Relaxed structures: Cmcm FeAl6(001) on P63/mmc WSe2(0001)

3 cells of FeAl6(001) on 8 of WSe2(0001), with [010] along [11-20]; the film is strained by +3.4% and +3.3% in the plane and −2.5% along its normal. The learned potential PET-MAD placed the film on the substrate, for up to three pairs of terminations. DFT then relaxed up to 6 Å on each side of the interface, with the rest of the substrate held and the rest of the film rigid, and the same atoms of each slab alone.

The interface (54 Al, 9 Fe, 64 Se and 32 W atoms), relaxed in r2SCAN+rVV10:
159
Lattice="-6.5986 0 0 3.2993 -11.4292 0 0 0 50.4" pbc="T T F"
Se -1.643 -10.484 6.597
Se 1.656 -10.484 6.597
Se -3.293 -7.626 6.597
Se 0.006 -7.626 6.597
Se -4.942 -4.769 6.597
Se -1.643 -4.769 6.597
Se -3.293 -1.912 6.597
Se 0.006 -1.912 6.597
W -3.296 -9.531 8.26
W 0.004 -9.531 8.26
W -1.646 -6.674 8.26
W 1.653 -6.674 8.26
W -3.296 -3.817 8.26
W 0.004 -3.817 8.26
W -4.945 -0.959 8.26
W -1.646 -0.959 8.26
Se -1.646 -10.484 9.921
Se 1.654 -10.484 9.921
Se -3.296 -7.627 9.921
Se 0.004 -7.627 9.921
Se -4.945 -4.769 9.921
Se -1.646 -4.769 9.921
Se -3.296 -1.912 9.921
Se 0.004 -1.912 9.921
Se -3.299 -9.524 13.237
Se 0 -9.524 13.237
Se -1.65 -6.667 13.237
Se 1.65 -6.667 13.237
Se -3.299 -3.81 13.237
Se 0 -3.81 13.237
Se -4.949 -0.952 13.237
Se -1.65 -0.952 13.237
W -1.65 -10.477 14.903
W 1.65 -10.477 14.903
W -3.299 -7.619 14.903
W 0 -7.619 14.903
W -4.949 -4.762 14.903
W -1.65 -4.762 14.903
W -3.299 -1.905 14.903
W 0 -1.905 14.903
Se -3.299 -9.524 16.569
Se 0 -9.524 16.569
Se -1.65 -6.667 16.569
Se 1.65 -6.667 16.569
Se -3.299 -3.81 16.569
Se 0 -3.81 16.569
Se -4.949 -0.952 16.569
Se -1.65 -0.952 16.569
Se -1.65 -10.477 19.778
Se 1.65 -10.477 19.778
Se -3.299 -7.619 19.778
Se 0 -7.619 19.778
Se -4.949 -4.762 19.778
Se -1.65 -4.762 19.778
Se -3.299 -1.905 19.778
Se 0 -1.905 19.778
W -3.299 -9.524 21.445
W 0 -9.524 21.445
W -1.65 -6.667 21.445
W 1.65 -6.667 21.445
W -3.299 -3.81 21.445
W 0 -3.81 21.445
W -4.949 -0.952 21.445
W -1.65 -0.952 21.445
Se -1.65 -10.477 23.111
Se 1.65 -10.477 23.111
Se -3.299 -7.619 23.111
Se 0 -7.619 23.111
Se -4.949 -4.762 23.111
Se -1.65 -4.762 23.111
Se -3.299 -1.905 23.111
Se 0 -1.905 23.111
Se 0.019 -9.553 26.31
Se -3.289 -9.544 26.299
Se -1.62 -6.69 26.302
Se 1.667 -6.684 26.299
Se -3.267 -3.838 26.309
Se 0.026 -3.828 26.31
Se -4.923 -0.981 26.308
Se -1.613 -0.978 26.309
W -1.643 -10.501 27.961
W 1.673 -10.505 27.977
W -3.285 -7.635 27.958
W 0.029 -7.642 27.971
W -4.927 -4.785 27.972
W -1.614 -4.79 27.978
W -3.26 -1.928 27.969
W 0.031 -1.933 27.98
Se 0 -9.57 29.634
Se -3.297 -9.516 29.648
Se -1.631 -6.7 29.642
Se -3.266 -3.833 29.637
Se -4.9 -0.977 29.643
Se 1.695 -6.68 29.661
Se 0.028 -3.84 29.673
Se -1.623 -0.979 29.667
Al 2.526 -9.079 32.349
Al -4.111 -1.432 32.339
Al -0.09 -10.122 32.38
Al -3.483 -6.331 32.409
Al -0.785 -5.281 32.433
Al -0.192 -2.51 32.438
Al -2.981 -3.747 32.919
Al -3.023 -11.38 33.019
Al 0.323 -7.581 33.003
Al -1.924 -9.052 34.163
Al 1.381 -5.206 34.223
Al -1.932 -1.396 34.244
Fe -0.787 -11.414 34.366
Fe -4.085 -7.6 34.398
Fe -0.787 -3.782 34.395
Al 1.432 -10.068 34.617
Al -1.876 -6.303 34.627
Al -5.174 -2.454 34.609
Al -2.837 -3.796 35.618
Al -2.801 -11.403 35.673
Al 0.492 -7.594 35.674
Al -0.585 -10.014 36.499
Al -3.694 -8.852 36.492
Al -3.888 -6.206 36.51
Al -0.415 -5.038 36.496
Al -0.595 -2.403 36.51
Al -3.709 -1.231 36.494
Al 1.818 -11.318 37.302
Al -1.481 -7.508 37.302
Al -4.78 -3.699 37.302
Fe -0.21 -11.325 38.627
Al -2.416 -9.973 38.623
Al 0.911 -8.889 38.626
Fe -3.51 -7.515 38.627
Al 0.883 -6.163 38.623
Al -2.389 -5.08 38.626
Fe -0.21 -3.706 38.627
Al -2.416 -2.353 38.623
Al -5.688 -1.27 38.626
Al 1.782 -11.328 39.973
Al -1.517 -7.519 39.973
Al -4.817 -3.709 39.973
Al -0.47 -9.983 40.719
Al -3.755 -8.866 40.727
Al -3.769 -6.173 40.719
Al -0.456 -5.056 40.727
Al -0.47 -2.363 40.719
Al -3.755 -1.246 40.727
Al -2.7 -11.336 41.346
Al 0.599 -7.526 41.346
Al -2.7 -3.716 41.346
Fe -0.773 -11.327 42.72
Fe -4.072 -7.518 42.72
Fe -0.773 -3.708 42.72
Al 1.448 -9.949 42.872
Al -1.849 -8.901 42.873
Al -1.851 -6.139 42.872
Al 1.451 -5.091 42.873
Al -5.151 -2.329 42.872
Al -1.849 -1.282 42.873
Al -2.813 -11.325 43.966
Al 0.487 -7.515 43.966
Al -2.813 -3.705 43.966

The strained slab of Cmcm FeAl6(001) alone (54 Al and 9 Fe atoms), relaxed in r2SCAN+rVV10:
63
Lattice="-6.5986 0 0 3.2993 -11.4292 0 0 0 25.6" pbc="T T F"
Al 2.57 -9.024 6.911
Al -0.728 -5.214 6.911
Al -4.028 -1.405 6.911
Al -0.208 -10.19 6.982
Al -3.508 -6.38 6.982
Al -0.208 -2.571 6.982
Al -2.957 -11.385 7.546
Al 0.343 -7.576 7.546
Al -2.956 -3.766 7.545
Al -1.928 -9.024 8.871
Al 1.372 -5.214 8.871
Al -1.928 -1.404 8.871
Fe -0.79 -11.412 9.073
Fe -4.089 -7.602 9.073
Fe -0.79 -3.792 9.073
Al 1.413 -10.04 9.167
Al -1.887 -6.231 9.166
Al -5.186 -2.421 9.166
Al -2.852 -11.405 10.267
Al 0.448 -7.596 10.267
Al -2.852 -3.786 10.267
Al -3.738 -8.865 11.147
Al -0.439 -5.055 11.147
Al -3.738 -1.246 11.147
Al -0.591 -10.035 11.153
Al -3.89 -6.225 11.153
Al -0.591 -2.416 11.152
Al 1.815 -11.331 11.959
Al -1.484 -7.522 11.959
Al -4.783 -3.712 11.959
Fe -0.213 -11.338 13.283
Al -2.419 -9.986 13.279
Al 0.908 -8.903 13.283
Fe -3.512 -7.529 13.283
Al 0.88 -6.176 13.279
Al -2.391 -5.093 13.283
Fe -0.213 -3.719 13.283
Al -2.419 -2.366 13.279
Al -5.691 -1.283 13.283
Al 1.779 -11.342 14.629
Al -1.52 -7.532 14.629
Al -4.819 -3.722 14.629
Al -0.472 -9.996 15.375
Al -3.758 -8.879 15.383
Al -3.772 -6.186 15.375
Al -0.458 -5.069 15.383
Al -0.472 -2.376 15.375
Al -3.758 -1.26 15.383
Al -2.703 -11.349 16.002
Al 0.597 -7.539 16.002
Al -2.703 -3.729 16.002
Fe -0.775 -11.341 17.376
Fe -4.075 -7.531 17.376
Fe -0.775 -3.721 17.376
Al 1.445 -9.962 17.529
Al -1.851 -8.914 17.529
Al -1.854 -6.152 17.529
Al 1.448 -5.104 17.529
Al -5.153 -2.342 17.529
Al -1.851 -1.295 17.529
Al -2.815 -11.338 18.623
Al 0.484 -7.528 18.623
Al -2.815 -3.719 18.623

The interface (54 Al, 9 Fe, 64 Se and 32 W atoms), relaxed in r2SCAN+rVV10:
159
Lattice="-6.5986 0 0 3.2993 -11.4292 0 0 0 50.4" pbc="T T F"
Se -1.643 -10.484 6.7
Se 1.656 -10.484 6.7
Se -3.293 -7.626 6.7
Se 0.006 -7.626 6.7
Se -4.942 -4.769 6.7
Se -1.643 -4.769 6.7
Se -3.293 -1.912 6.7
Se 0.006 -1.912 6.7
W -3.296 -9.531 8.364
W 0.004 -9.531 8.364
W -1.646 -6.674 8.364
W 1.653 -6.674 8.364
W -3.296 -3.817 8.364
W 0.004 -3.817 8.364
W -4.945 -0.959 8.364
W -1.646 -0.959 8.364
Se -1.646 -10.484 10.024
Se 1.654 -10.484 10.024
Se -3.296 -7.627 10.024
Se 0.004 -7.627 10.024
Se -4.945 -4.769 10.024
Se -1.646 -4.769 10.024
Se -3.296 -1.912 10.024
Se 0.004 -1.912 10.024
Se -3.299 -9.524 13.34
Se 0 -9.524 13.34
Se -1.65 -6.667 13.34
Se 1.65 -6.667 13.34
Se -3.299 -3.81 13.34
Se 0 -3.81 13.34
Se -4.949 -0.952 13.34
Se -1.65 -0.952 13.34
W -1.65 -10.477 15.007
W 1.65 -10.477 15.007
W -3.299 -7.619 15.007
W 0 -7.619 15.007
W -4.949 -4.762 15.007
W -1.65 -4.762 15.007
W -3.299 -1.905 15.007
W 0 -1.905 15.007
Se -3.299 -9.524 16.673
Se 0 -9.524 16.673
Se -1.65 -6.667 16.673
Se 1.65 -6.667 16.673
Se -3.299 -3.81 16.673
Se 0 -3.81 16.673
Se -4.949 -0.952 16.673
Se -1.65 -0.952 16.673
Se -1.65 -10.477 19.882
Se 1.65 -10.477 19.882
Se -3.299 -7.619 19.882
Se 0 -7.619 19.882
Se -4.949 -4.762 19.882
Se -1.65 -4.762 19.882
Se -3.299 -1.905 19.882
Se 0 -1.905 19.882
W -3.299 -9.524 21.548
W 0 -9.524 21.548
W -1.65 -6.667 21.548
W 1.65 -6.667 21.548
W -3.299 -3.81 21.548
W 0 -3.81 21.548
W -4.949 -0.952 21.548
W -1.65 -0.952 21.548
Se -1.65 -10.477 23.215
Se 1.65 -10.477 23.215
Se -3.299 -7.619 23.215
Se 0 -7.619 23.215
Se -4.949 -4.762 23.215
Se -1.65 -4.762 23.215
Se -3.299 -1.905 23.215
Se 0 -1.905 23.215
Se -3.379 -9.516 26.445
Se -1.718 -6.653 26.444
Se -3.365 -3.793 26.445
Se -0.068 -3.795 26.438
Se -5.016 -0.937 26.444
Se -0.08 -9.505 26.465
Se 1.575 -6.655 26.452
Se -1.72 -0.933 26.451
W -1.734 -10.47 28.119
W 1.574 -10.461 28.119
W -3.364 -7.607 28.109
W -0.086 -7.594 28.126
W -5.019 -4.739 28.107
W -1.713 -4.747 28.111
W -3.371 -1.889 28.117
W -0.063 -1.895 28.106
Se -3.384 -9.508 29.781
Se -0.1 -9.504 29.8
Se -1.731 -6.639 29.797
Se 1.596 -6.637 29.779
Se -3.367 -3.796 29.783
Se -0.068 -3.795 29.784
Se -1.708 -0.954 29.785
Se -5.023 -0.946 29.794
Al -1.134 -9.472 32.332
Al -4.662 -5.845 32.512
Al -1.432 -1.778 32.6
Al -3.326 -10.845 33.189
Al -3.28 -8.106 33.198
Al -0.317 -7.044 33.224
Al -0.154 -4.281 33.176
Al -3.609 -3.261 33.169
Al -3.633 -0.466 33.218
Al 0.948 -9.454 33.857
Al -2.491 -5.598 33.987
Al -5.818 -1.879 34.033
Fe -3.765 -9.466 35.336
Al 1.683 -7.059 35.275
Al -1.614 -3.226 35.336
Al -1.616 -0.436 35.307
Al -1.596 -10.842 35.413
Al -1.594 -8.069 35.425
Fe -0.49 -5.624 35.367
Al -4.899 -4.282 35.407
Fe -3.784 -1.854 35.373
Al 0.757 -9.463 36.567
Al -2.501 -5.663 36.667
Al -5.778 -1.841 36.702
Al 3.095 -10.772 37.454
Al -3.535 -8.131 37.453
Al -0.142 -6.961 37.45
Al -0.215 -4.31 37.462
Al -3.458 -3.163 37.459
Al -3.467 -0.508 37.455
Al -1.171 -9.438 38.275
Al -4.47 -5.628 38.275
Al -1.171 -1.819 38.275
Al 1.204 -10.817 39.538
Al -2.095 -7.007 39.538
Al -5.394 -3.197 39.538
Fe -3.195 -9.442 39.552
Al 1.195 -8.068 39.591
Fe 0.104 -5.633 39.552
Al -2.104 -4.258 39.591
Fe -3.196 -1.823 39.552
Al -5.404 -0.449 39.591
Al -1.186 -9.442 41
Al -4.485 -5.632 41
Al -1.186 -1.822 41
Al 3.044 -10.742 41.635
Al -3.515 -8.117 41.636
Al -0.256 -6.932 41.635
Al -0.216 -4.307 41.636
Al -3.555 -3.122 41.635
Al -3.515 -0.498 41.636
Al 0.726 -9.423 42.85
Al -2.573 -5.613 42.85
Al -5.872 -1.804 42.85
Fe -3.652 -9.433 43.587
Fe -0.353 -5.623 43.587
Fe -3.652 -1.814 43.587
Al -1.61 -10.871 43.752
Al -1.616 -7.987 43.771
Al 1.689 -7.061 43.752
Al -4.916 -4.178 43.771
Al -1.61 -3.252 43.752
Al -1.616 -0.368 43.771

The strained slab of Cmcm FeAl6(001) alone (54 Al and 9 Fe atoms), relaxed in r2SCAN+rVV10:
63
Lattice="-6.5986 0 0 3.2993 -11.4292 0 0 0 25.6" pbc="T T F"
Al -1.515 -9.416 7.281
Al -4.813 -5.606 7.28
Al -1.513 -1.797 7.279
Al 2.959 -10.852 7.746
Al -3.687 -8.025 7.73
Al -0.339 -7.043 7.747
Al -0.387 -4.216 7.73
Al -3.637 -3.233 7.747
Al -3.684 -0.406 7.731
Al 0.735 -9.454 8.595
Al -2.563 -5.645 8.594
Al -5.862 -1.834 8.594
Al -1.648 -10.832 9.944
Fe -3.811 -9.44 9.899
Al -1.645 -8.045 9.949
Al 1.651 -7.022 9.944
Fe -0.512 -5.63 9.899
Al -4.945 -4.236 9.949
Al -1.648 -3.212 9.944
Fe -3.812 -1.82 9.899
Al -1.645 -0.426 9.95
Al 0.786 -9.447 11.257
Al -2.514 -5.637 11.256
Al -5.813 -1.827 11.256
Al 3.097 -10.766 12.019
Al -3.525 -8.106 12.02
Al -0.203 -6.956 12.019
Al -0.226 -4.297 12.02
Al -3.502 -3.146 12.019
Al -3.525 -0.487 12.02
Al -1.212 -9.424 12.831
Al -4.512 -5.614 12.831
Al -1.212 -1.805 12.831
Al 1.163 -10.803 14.094
Fe -3.237 -9.428 14.108
Al 1.154 -8.054 14.147
Al -2.136 -6.993 14.094
Fe 0.063 -5.619 14.108
Al -2.145 -4.245 14.147
Al -5.436 -3.183 14.094
Fe -3.237 -1.809 14.108
Al -5.445 -0.435 14.147
Al -1.227 -9.428 15.556
Al -4.527 -5.618 15.556
Al -1.227 -1.808 15.556
Al 3.003 -10.728 16.191
Al -3.556 -8.103 16.193
Al -0.297 -6.918 16.191
Al -0.257 -4.293 16.193
Al -3.596 -3.108 16.191
Al -3.556 -0.484 16.193
Al 0.685 -9.409 17.407
Al -2.615 -5.599 17.407
Al -5.914 -1.79 17.407
Fe -3.693 -9.419 18.143
Fe -0.394 -5.61 18.143
Fe -3.693 -1.8 18.143
Al -1.651 -10.857 18.308
Al -1.658 -7.973 18.327
Al 1.648 -7.047 18.308
Al -4.957 -4.164 18.327
Al -1.651 -3.238 18.308
Al -1.658 -0.354 18.327

The interface (54 Al, 9 Fe, 64 Se and 32 W atoms), relaxed in r2SCAN+rVV10:
159
Lattice="-6.5986 0 0 3.2993 -11.4292 0 0 0 50.4" pbc="T T F"
Se -1.643 -10.484 6.618
Se 1.656 -10.484 6.618
Se -3.293 -7.626 6.618
Se 0.006 -7.626 6.618
Se -4.942 -4.769 6.618
Se -1.643 -4.769 6.618
Se -3.293 -1.912 6.618
Se 0.006 -1.912 6.618
W -3.296 -9.531 8.281
W 0.004 -9.531 8.281
W -1.646 -6.674 8.281
W 1.653 -6.674 8.281
W -3.296 -3.817 8.281
W 0.004 -3.817 8.281
W -4.945 -0.959 8.281
W -1.646 -0.959 8.281
Se -1.646 -10.484 9.942
Se 1.654 -10.484 9.942
Se -3.296 -7.627 9.942
Se 0.004 -7.627 9.942
Se -4.945 -4.769 9.942
Se -1.646 -4.769 9.942
Se -3.296 -1.912 9.942
Se 0.004 -1.912 9.942
Se -3.299 -9.524 13.258
Se 0 -9.524 13.258
Se -1.65 -6.667 13.258
Se 1.65 -6.667 13.258
Se -3.299 -3.81 13.258
Se 0 -3.81 13.258
Se -4.949 -0.952 13.258
Se -1.65 -0.952 13.258
W -1.65 -10.477 14.924
W 1.65 -10.477 14.924
W -3.299 -7.619 14.924
W 0 -7.619 14.924
W -4.949 -4.762 14.924
W -1.65 -4.762 14.924
W -3.299 -1.905 14.924
W 0 -1.905 14.924
Se -3.299 -9.524 16.59
Se 0 -9.524 16.59
Se -1.65 -6.667 16.59
Se 1.65 -6.667 16.59
Se -3.299 -3.81 16.59
Se 0 -3.81 16.59
Se -4.949 -0.952 16.59
Se -1.65 -0.952 16.59
Se -1.65 -10.477 19.799
Se 1.65 -10.477 19.799
Se -3.299 -7.619 19.799
Se 0 -7.619 19.799
Se -4.949 -4.762 19.799
Se -1.65 -4.762 19.799
Se -3.299 -1.905 19.799
Se 0 -1.905 19.799
W -3.299 -9.524 21.466
W 0 -9.524 21.466
W -1.65 -6.667 21.466
W 1.65 -6.667 21.466
W -3.299 -3.81 21.466
W 0 -3.81 21.466
W -4.949 -0.952 21.466
W -1.65 -0.952 21.466
Se -1.65 -10.477 23.132
Se 1.65 -10.477 23.132
Se -3.299 -7.619 23.132
Se 0 -7.619 23.132
Se -4.949 -4.762 23.132
Se -1.65 -4.762 23.132
Se -3.299 -1.905 23.132
Se 0 -1.905 23.132
Se -3.294 -9.527 26.345
Se 0.003 -9.531 26.348
Se 1.655 -6.679 26.347
Se -3.297 -3.821 26.347
Se 0 -3.821 26.348
Se -4.947 -0.965 26.336
Se -1.647 -6.676 26.353
Se -1.637 -0.959 26.356
W -1.653 -10.494 28.009
W 1.663 -10.473 28.01
W -3.294 -7.628 28.024
W 0.002 -7.623 28.015
W -4.952 -4.777 28.008
W -1.645 -4.774 28.017
W -3.306 -1.91 28.001
W 0.021 -1.919 28.019
Se -3.288 -9.53 29.695
Se -0.016 -9.528 29.671
Se -1.643 -6.686 29.703
Se 1.657 -6.668 29.703
Se -3.311 -3.826 29.672
Se 0.008 -3.825 29.698
Se -4.937 -0.96 29.693
Se -1.635 -0.958 29.669
Al -0.809 -8.638 32.211
Al -4.085 -4.834 32.213
Al -0.891 -1.001 32.273
Al -3.195 -10.029 33.293
Al -3.191 -7.256 33.343
Al 0.106 -6.219 33.329
Al 0.088 -3.439 33.268
Al 0.086 -11.056 33.359
Al -3.2 -2.414 33.363
Fe 1.213 -8.64 33.528
Fe -2.082 -4.838 33.537
Fe -5.415 -1.022 33.502
Al -0.734 -8.64 34.869
Al -4.026 -4.841 34.877
Al -0.725 -1.025 34.904
Al -1.796 -11.106 35.511
Al 1.517 -9.985 35.512
Al 1.507 -7.298 35.518
Al -1.783 -6.181 35.515
Al -1.775 -3.492 35.516
Al -5.099 -2.375 35.501
Al -2.826 -8.64 36.281
Al 0.479 -4.842 36.282
Al -2.841 -1.028 36.276
Al 2.863 -11.1 37.634
Al -0.409 -10.017 37.638
Fe 1.77 -8.643 37.639
Al -0.437 -7.29 37.634
Al -3.708 -6.207 37.638
Fe -1.529 -4.833 37.639
Al -3.736 -3.481 37.634
Al -0.409 -2.397 37.638
Fe -4.829 -1.023 37.639
Al -2.799 -8.634 38.961
Al 0.5 -4.824 38.961
Al -2.799 -1.015 38.961
Al -1.834 -11.133 39.73
Al 1.476 -9.956 39.738
Al 1.466 -7.323 39.73
Al -1.824 -6.146 39.738
Al -1.834 -3.513 39.73
Al -5.123 -2.336 39.738
Al -0.856 -8.641 40.631
Al -4.156 -4.831 40.631
Al -0.856 -1.021 40.631
Al 0.098 -11.072 41.829
Al -3.202 -10.017 41.814
Fe 1.206 -8.636 41.821
Al -3.201 -7.262 41.829
Al 0.098 -6.207 41.814
Fe -2.094 -4.826 41.821
Al 0.098 -3.452 41.829
Al -3.202 -2.398 41.814
Fe -5.393 -1.016 41.821
Al -0.911 -8.634 43.358
Al -4.21 -4.824 43.358
Al -0.911 -1.014 43.358
Al -1.775 -11.108 43.92
Al 1.559 -9.956 43.913
Al 1.524 -7.298 43.92
Al -1.74 -6.147 43.913
Al -1.775 -3.489 43.92
Al -5.039 -2.337 43.913

The strained slab of Cmcm FeAl6(001) alone (54 Al and 9 Fe atoms), relaxed in r2SCAN+rVV10:
63
Lattice="-6.5986 0 0 3.2993 -11.4292 0 0 0 25.6" pbc="T T F"
Al -0.84 -8.64 6.899
Al -4.139 -4.83 6.899
Al -0.839 -1.02 6.899
Al 0.092 -11.068 7.998
Al -3.202 -10.026 8
Al -3.208 -7.258 7.998
Al 0.097 -6.216 8
Al 0.092 -3.448 7.998
Al -3.202 -2.406 8
Fe 1.19 -8.642 8.199
Fe -2.109 -4.833 8.199
Fe -5.409 -1.023 8.199
Al -0.767 -8.644 9.534
Al -4.066 -4.834 9.533
Al -0.767 -1.024 9.533
Al -1.81 -11.113 10.198
Al 1.489 -9.984 10.193
Al 1.49 -7.303 10.198
Al -1.811 -6.175 10.193
Al -1.81 -3.493 10.198
Al -5.11 -2.365 10.193
Al -2.841 -8.646 10.974
Al 0.459 -4.836 10.974
Al -2.841 -1.026 10.974
Al 2.843 -11.099 12.322
Al -0.429 -10.016 12.326
Fe 1.75 -8.642 12.326
Al -0.457 -7.29 12.322
Al -3.728 -6.206 12.326
Fe -1.55 -4.832 12.326
Al -3.756 -3.48 12.322
Al -0.429 -2.397 12.326
Fe -4.849 -1.023 12.326
Al -2.82 -8.634 13.649
Al 0.48 -4.824 13.649
Al -2.819 -1.014 13.649
Al -1.854 -11.132 14.418
Al 1.455 -9.955 14.426
Al 1.446 -7.322 14.418
Al -1.844 -6.145 14.426
Al -1.854 -3.513 14.418
Al -5.143 -2.335 14.426
Al -0.876 -8.64 15.319
Al -4.176 -4.83 15.319
Al -0.876 -1.021 15.319
Al 0.078 -11.071 16.517
Al -3.222 -10.017 16.502
Fe 1.186 -8.635 16.509
Al -3.221 -7.261 16.517
Al 0.077 -6.207 16.502
Fe -2.114 -4.826 16.509
Al 0.078 -3.451 16.517
Al -3.222 -2.397 16.502
Fe -5.413 -1.016 16.509
Al -0.931 -8.633 18.046
Al -4.23 -4.824 18.046
Al -0.931 -1.014 18.046
Al -1.795 -11.107 18.608
Al 1.539 -9.956 18.601
Al 1.504 -7.298 18.608
Al -1.76 -6.146 18.601
Al -1.795 -3.488 18.608
Al -5.059 -2.336 18.601
